Relaxed surfaces of GeSn3O8 (Cmmm)

Miller indices refer to the conventional cell with roughly a = 6.6 Å, b = 6.6 Å, c = 6.2 Å. A slab's termination, or an adsorbate's site, needn't be the most stable one. Unless it was free, the lattice is the bulk crystal's, which may come from another functional.

A (100) slab (4 Ge, 32 O and 12 Sn atoms), relaxed in r2SCAN:
48
Lattice="6.2445 0 0 0 6.6211 0 0 0 26.9199" pbc="T T F"
O 0 0 7.082
O 3.122 0 7.119
Sn 1.533 0 8.291
Sn 4.712 0 8.291
O 1.441 2.119 8.413
O 4.803 2.119 8.413
O 1.441 4.502 8.413
O 4.803 4.502 8.413
Sn 3.122 3.311 8.618
Ge 0 3.311 8.738
O 3.122 0 9.694
O 0 0 9.819
O 0 3.311 10.528
O 3.122 3.311 10.608
Ge 0 0 11.678
Sn 3.122 0 11.688
O 1.463 1.256 11.783
O 4.782 1.256 11.783
O 1.463 5.365 11.783
O 4.782 5.365 11.783
Sn 1.529 3.311 11.932
Sn 4.715 3.311 11.932
O 3.122 3.311 13.179
O 0 3.311 13.261
O 0 0 13.659
O 3.122 0 13.741
Sn 1.529 0 14.987
Sn 4.715 0 14.987
O 1.463 2.055 15.136
O 4.782 2.055 15.136
O 1.463 4.566 15.136
O 4.782 4.566 15.136
Ge 0 3.311 15.242
Sn 3.122 3.311 15.232
O 3.122 0 16.312
O 0 0 16.392
O 0 3.311 17.1
O 3.122 3.311 17.226
Ge 0 0 18.182
Sn 3.122 0 18.302
O 1.441 1.192 18.507
O 4.803 1.192 18.507
O 1.441 5.429 18.507
O 4.803 5.429 18.507
Sn 1.533 3.311 18.629
Sn 4.712 3.311 18.629
O 0 3.311 19.838
O 3.122 3.311 19.801

A (010) slab (4 Ge, 32 O and 12 Sn atoms), relaxed in r2SCAN:
48
Lattice="6.2445 0 0 0 6.5924 0 0 0 26.6994" pbc="T T F"
O 1.434 0 7.041
O 4.811 0 7.041
Ge 0 0 8.13
Sn 3.122 0 8.122
O 0 2.008 8.213
O 0 4.584 8.213
O 3.122 2.065 8.252
O 3.122 4.527 8.252
Sn 1.533 3.296 8.548
Sn 4.712 3.296 8.548
O 1.479 0 9.543
O 4.766 0 9.543
O 1.478 3.296 10.537
O 4.766 3.296 10.537
Sn 1.52 0 11.569
Sn 4.724 0 11.569
O 3.122 1.28 11.711
O 0 1.39 11.672
O 0 5.203 11.672
O 3.122 5.312 11.711
Ge 0 3.296 11.807
Sn 3.122 3.296 11.848
O 1.441 3.296 13.025
O 4.803 3.296 13.025
O 1.441 0 13.674
O 4.803 0 13.674
Ge 0 0 14.892
Sn 3.122 0 14.851
O 0 1.906 15.028
O 3.122 2.016 14.988
O 3.122 4.576 14.988
O 0 4.686 15.028
Sn 1.52 3.296 15.13
Sn 4.724 3.296 15.13
O 1.478 0 16.163
O 4.766 0 16.163
O 1.479 3.296 17.156
O 4.766 3.296 17.156
Sn 1.533 0 18.151
Sn 4.712 0 18.151
O 3.122 1.231 18.447
O 3.122 5.361 18.447
O 0 1.288 18.486
O 0 5.305 18.486
Ge 0 3.296 18.569
Sn 3.122 3.296 18.577
O 1.434 3.296 19.658
O 4.811 3.296 19.658

A (110) slab (3 Ge, 24 O and 9 Sn atoms), relaxed in r2SCAN with the first 12 atoms held:
36
Lattice="4.6717 0 0 0 6.2445 0 0 0 27.8116" pbc="T T F"
O 0.861 1.459 11.812
O 0.861 4.786 11.812
Ge 4.651 0 12.689
Sn 4.651 3.122 12.689
O 3.77 1.459 13.567
O 3.77 4.786 13.567
O 1.335 0 14.05
O 1.408 3.122 14.124
Sn 2.305 1.519 15.025
Sn 2.305 4.725 15.025
O 3.203 3.122 15.926
O 3.276 0 16
O 0.649 1.42 7.026
O 0.649 4.825 7.026
Sn 0.049 3.122 7.948
Ge 0.114 0 8.043
O 3.664 1.472 8.817
O 3.664 4.773 8.817
O 1.309 0 9.424
O 1.369 3.122 9.472
Sn 2.327 1.53 10.355
Sn 2.327 4.715 10.355
O 3.301 0 11.316
O 3.213 3.122 11.268
O 0.849 1.46 16.497
O 0.849 4.785 16.497
Ge 4.632 0 17.369
Sn 4.627 3.122 17.361
O 3.703 1.457 18.207
O 3.703 4.788 18.207
O 1.193 0 18.806
O 1.256 3.122 18.891
Sn 2.345 1.544 19.711
Sn 2.345 4.701 19.711
O 3.047 3.122 20.697
O 2.826 0 20.842

A (130) slab (5 Ge, 40 O and 15 Sn atoms), relaxed in r2SCAN with the first 24 atoms held:
60
Lattice="6.2445 0 0 0 10.4281 0 0 0 25.3141" pbc="T T F"
Ge 0 4.177 10.716
Sn 3.122 4.177 10.716
O 0 2.355 11.326
O 3.122 2.257 11.359
O 1.459 7.958 11.629
O 4.786 7.958 11.629
Sn 1.519 1.051 11.762
Sn 4.725 1.051 11.762
O 1.459 4.572 11.896
O 4.786 4.572 11.896
O 0 10.175 12.199
O 3.122 10.273 12.166
Ge 0 8.353 12.809
Sn 3.122 8.353 12.809
O 0 6.532 13.419
O 3.122 6.433 13.452
O 1.459 1.707 13.722
O 4.786 1.707 13.722
Sn 1.519 5.228 13.855
Sn 4.725 5.228 13.855
O 1.459 8.748 13.988
O 4.786 8.748 13.988
O 0 3.923 14.292
O 3.122 4.022 14.259
O 0 4.287 6.813
O 3.122 4.43 7.074
O 1.433 10.07 7.428
O 4.811 10.07 7.428
Sn 1.548 3.299 7.567
Sn 4.696 3.299 7.567
O 3.122 1.984 7.815
O 0 1.933 7.901
Ge 0 0.121 8.412
Sn 3.122 0.025 8.451
O 0 8.372 8.974
O 3.122 8.412 9.091
O 1.455 3.842 9.537
O 4.79 3.842 9.537
Sn 1.529 7.352 9.713
Sn 4.716 7.352 9.713
O 1.475 0.362 9.821
O 4.77 0.362 9.821
O 0 5.988 10.002
O 3.122 6.096 10.01
Sn 3.122 2.134 15.009
Ge 0 2.207 15.012
O 3.122 0.124 15.707
O 0 0.172 15.845
O 1.468 5.942 15.797
O 4.776 5.942 15.797
Sn 1.536 9.339 15.897
Sn 4.708 9.339 15.897
O 1.442 2.45 16.1
O 4.802 2.45 16.1
O 3.122 8.23 16.637
O 0 8.163 16.673
Sn 3.122 6.216 17.131
Ge 0 6.327 17.077
O 1.418 6.227 18.224
O 4.826 6.227 18.224

A (111) slab (3 Ge, 24 O and 9 Sn atoms), relaxed in r2SCAN with the first 12 atoms held:
36
Lattice="4.6717 0 0 0.0203 7.7986 0 0 0 24.9517" pbc="T T F"
O 3.243 3.36 10.881
Sn 2.346 5.183 11.12
O 1.375 6.983 11.249
O 3.79 0.642 11.736
Sn 4.672 2.5 12.03
O 0.881 4.358 12.323
O 3.317 5.815 12.81
Sn 2.346 7.616 12.94
O 1.429 1.641 13.178
O 3.79 3.306 13.729
Ge 4.672 5 13.9
O 0.881 6.694 14.071
O 3.426 6.275 6.951
O 1.714 1.764 7.352
Sn 2.47 0.012 7.627
O 3.853 3.542 7.997
Sn 4.519 5.298 8.385
O 0.915 7.069 8.615
O 3.469 0.849 9.128
Sn 2.4 2.66 9.063
O 1.475 4.491 9.356
O 3.762 6.181 10.03
Ge 0.059 0.046 10.213
O 0.967 1.711 10.33
O 3.269 0.528 14.652
Sn 2.384 2.365 14.791
O 1.307 4.135 14.949
O 3.772 5.606 15.562
O 0.917 1.537 15.865
Sn 4.688 7.434 15.932
O 3.238 3.12 16.517
Sn 2.094 4.835 16.648
O 1.465 6.598 17.065
Ge 0.019 2.296 17.227
O 4.03 0.727 17.613
O 0.903 3.637 17.879
